Relaxed surfaces of BaB6O10 (P213)

Miller indices refer to the conventional cell with roughly a = 9.2 Å. A slab's termination, or an adsorbate's site, needn't be the most stable one. Unless it was free, the lattice is the bulk crystal's, which may come from another functional.

A (110) slab (48 B, 8 Ba and 80 O atoms), relaxed in r2SCAN:
136
Lattice="9.3542 0 0 0 13.2288 0 0 0 28.9694" pbc="T T F"
O 7.386 3.667 7.862
O 2.199 10.078 8.44
O 9.155 11.918 8.545
O 3.648 8.158 8.703
B 6.518 3.313 8.781
O 5.158 3.649 8.8
B 2.753 11.263 8.836
Ba 0.149 3.226 8.906
B 4.339 4.727 8.883
O 4.77 6.02 8.918
O 2.116 12.461 8.912
B 0.72 12.683 9.034
O 2.991 4.463 9.166
B 2.678 8.946 9.159
Ba 8.823 9.609 9.275
O 4.046 11.205 9.342
B 4.128 7.098 9.584
O 0.472 0.645 9.817
O 6.972 2.469 9.85
O 2.885 6.559 10.345
O 1.978 8.756 10.321
B 2.725 5.054 10.459
O 5.026 7.694 10.608
B 4.306 11.647 10.597
O 6.383 9.661 10.703
O 1.347 4.793 10.834
O 8.378 5.162 10.767
B 0.297 5.675 10.867
O 0.528 7.016 10.86
B 1.915 7.479 11.025
B 0.757 1.047 11.103
O 5.541 11.872 11.085
B 6.651 2.35 11.223
B 5.345 8.88 11.159
O 7.966 11.334 11.161
B 4.986 4.083 11.412
B 6.585 10.92 11.423
O 3.236 11.942 11.445
O 0.316 2.245 11.535
O 5.262 2.745 11.545
O 3.719 4.573 11.454
O 6.044 4.984 11.459
O 0.93 11.246 11.543
B 1.908 12.188 11.587
O 6.836 1.024 11.844
B 7.438 4.75 11.788
O 1.58 0.266 11.912
O 7.56 3.266 12.042
B 8.985 11.317 12.062
O 4.715 9.235 12.345
O 2.24 7.574 12.446
B 8.807 2.708 12.628
O 6.508 10.669 12.893
Ba 4.443 0.636 12.972
B 7.494 0.713 13.008
O 7.723 5.443 13.066
Ba 4.964 6.65 13.197
B 5.23 10.046 13.432
O 8.785 11.281 13.399
O 8.462 1.552 13.492
O 9.338 3.736 13.5
B 1.857 6.876 13.545
B 8.713 4.923 13.845
O 2.53 5.699 13.848
B 7.363 11.467 13.83
O 7.043 12.878 13.751
O 4.34 11.089 13.895
O 0.934 7.374 14.429
O 5.611 9.162 14.54
B 2.686 5.069 15.139
O 9.017 5.447 15.074
O 7.207 10.837 15.121
B 4.036 11.613 15.124
O 2.366 3.658 15.218
B 6.534 9.66 15.424
O 3.784 1.755 15.478
B 0.553 6.49 15.538
O 4.661 12.8 15.469
O 4.108 5.255 15.57
Ba 0.287 9.886 15.773
O 3.046 11.093 15.904
B 2.817 2.595 15.962
Ba 9.12 2.671 15.998
O 1.831 5.867 16.077
B 4.13 0.599 16.342
O 6.917 8.962 16.523
O 0.038 7.301 16.624
O 2.883 0.041 16.928
B 4.308 5.219 16.907
O 2.159 2.284 17.125
O 6.257 3.041 17.058
B 2.761 11.786 17.181
O 0.585 0.562 17.424
O 4.993 1.062 17.435
B 6.585 4.348 17.382
O 5.607 5.29 17.427
O 7.914 4.594 17.524
B 1.907 5.616 17.547
O 1.367 11.552 17.511
O 8.396 11.963 17.515
B 0.309 12.453 17.557
B 1.974 0.957 17.747
O 3.288 5.202 17.808
B 0.668 7.656 17.81
B 5.434 2.261 17.867
O 0.864 4.664 17.884
B 6.592 9.057 17.944
O 5.205 9.52 18.109
B 4.974 10.861 18.102
O 6.025 11.743 18.136
O 3.701 11.374 18.202
O 1.706 6.875 18.266
B 8.983 4.889 18.373
O 0.349 8.842 18.361
B 7.402 11.482 18.511
O 6.655 7.78 18.649
O 7.562 9.977 18.624
O 2.295 0.839 19.12
O 5.149 2.663 19.152
B 8.805 9.438 19.385
O 8.723 5.331 19.627
Ba 4.146 6.927 19.694
B 7.355 7.59 19.81
O 7.668 12.073 19.803
B 5.397 3.853 19.936
Ba 4.826 0.081 20.064
O 6.793 4.075 20.057
B 7.431 5.273 20.134
O 0.092 10.516 20.051
B 9.016 11.809 20.087
O 0.481 12.887 20.17
B 1.841 13.223 20.188
O 8.325 8.378 20.266
O 4.478 4.618 20.424
O 6.876 6.458 20.53
O 2.709 12.869 21.107

A (100) slab (48 B, 8 Ba and 80 O atoms), relaxed in r2SCAN with the first 82 atoms held:
136
Lattice="9.3542 0 0 0 9.3542 0 0 0 35.3989" pbc="T T F"
B 7.471 2.67 12.141
O 0.993 6.367 12.191
B 5.045 1.923 12.301
O 7.036 8.924 12.475
O 7.664 4.07 12.577
O 2.56 4.78 13.006
O 5.284 0.993 13.274
O 7.588 1.766 13.35
B 6.684 0.557 13.468
B 8.638 4.309 13.507
B 0.557 6.561 13.591
O 0.103 7.932 13.701
O 0.43 0.891 13.902
O 8.924 5.568 13.943
O 9.251 3.255 14.144
B 8.797 1.884 14.254
B 0.717 8.986 14.338
B 2.67 5.234 14.378
O 1.766 6.443 14.495
O 4.07 5.67 14.571
O 6.794 0.103 14.839
O 1.69 8.747 15.268
O 2.318 4.247 15.37
B 4.309 6.6 15.545
O 8.361 1.69 15.654
B 1.884 7.347 15.704
O 5.568 7.036 15.831
Ba 4.31 0.367 15.894
B 7.431 0.717 15.893
O 3.255 7.237 16.158
O 7.932 6.794 16.364
B 2.754 3.96 16.629
Ba 8.987 4.31 16.628
O 0.891 6.995 16.692
B 6.561 6.684 16.818
O 3.684 2.987 16.868
B 8.986 7.431 16.978
O 6.995 0.43 17.152
O 6.367 5.284 17.254
O 2.117 4.574 17.683
O 6.443 7.588 18.027
O 8.747 8.361 17.951
B 7.347 8.797 18.145
B 5.394 5.045 18.185
B 4.12 2.794 18.268
O 4.574 1.422 18.378
O 5.108 3.786 18.62
O 4.247 8.463 18.579
O 4.78 6.099 18.821
B 5.234 7.471 18.931
B 3.96 0.368 19.015
B 2.007 4.12 19.055
O 2.911 2.911 19.172
O 0.607 3.684 19.249
O 7.237 9.251 19.516
O 2.987 0.607 19.945
O 2.359 5.108 20.047
B 0.368 2.754 20.222
O 5.67 7.664 20.332
B 2.794 2.007 20.381
O 8.463 2.318 20.508
B 6.6 8.638 20.57
Ba 0.367 8.987 20.571
O 1.422 2.117 20.835
O 6.099 2.56 21.041
Ba 5.044 5.044 21.306
B 1.923 5.394 21.306
O 3.786 2.359 21.369
B 7.471 2.67 21.495
O 0.993 6.367 21.545
B 5.045 1.923 21.655
O 7.036 8.924 21.83
O 7.664 4.07 21.931
O 2.56 4.78 22.36
O 5.284 0.993 22.628
O 7.588 1.766 22.704
B 6.684 0.557 22.822
B 8.638 4.309 22.862
B 0.557 6.561 22.945
O 0.103 7.932 23.055
O 0.43 0.891 23.256
O 8.924 5.568 23.297
O 3.266 5.957 8.112
B 4.343 5.701 8.718
O 4.604 1.946 8.844
B 4.067 3.204 9.015
O 4.908 8.944 9.006
O 4.831 4.312 9.069
B 4.241 0.707 9.327
O 2.693 3.261 9.285
O 5.296 6.538 9.394
B 5.401 7.873 9.775
B 1.986 4.158 10.011
O 3.151 0.635 10.216
O 6.912 8.19 10.22
O 0.671 3.822 10.334
O 2.508 5.201 10.734
B 0.397 2.64 10.943
B 2.803 1.6 11.106
Ba 9.344 8.745 11.056
O 8.477 2.217 11.189
O 1.432 1.777 11.3
O 5.022 8.011 11.339
B 6.315 8.419 11.437
O 6.076 2.584 11.685
Ba 5.224 5.239 11.68
O 3.739 2.216 11.911
B 1.971 5.452 11.992
O 9.325 3.251 23.411
B 8.814 1.912 23.551
B 2.731 5.334 23.676
B 0.67 8.975 23.744
O 4.073 5.942 23.814
O 1.753 6.476 23.846
O 6.789 0.146 24.234
O 4.423 2.982 24.649
O 2.491 4.444 24.754
O 1.556 8.681 24.764
O 8.347 1.816 24.956
Ba 4.023 0.613 25.128
B 4.184 6.385 25.101
B 1.813 7.27 25.103
B 7.35 0.954 25.185
B 3.235 3.288 25.153
O 5.386 6.089 25.746
O 3.157 7.101 25.689
O 2.518 2.507 26.038
Ba 0.403 3.863 25.997
O 0.721 6.718 26.005
O 7.738 6.229 26.246
B 6.422 6.706 26.325
B 8.823 7.13 26.287
O 6.898 0.775 26.507
O 8.528 8.431 26.646
B 7.218 8.83 26.779
O 6.207 7.925 26.954
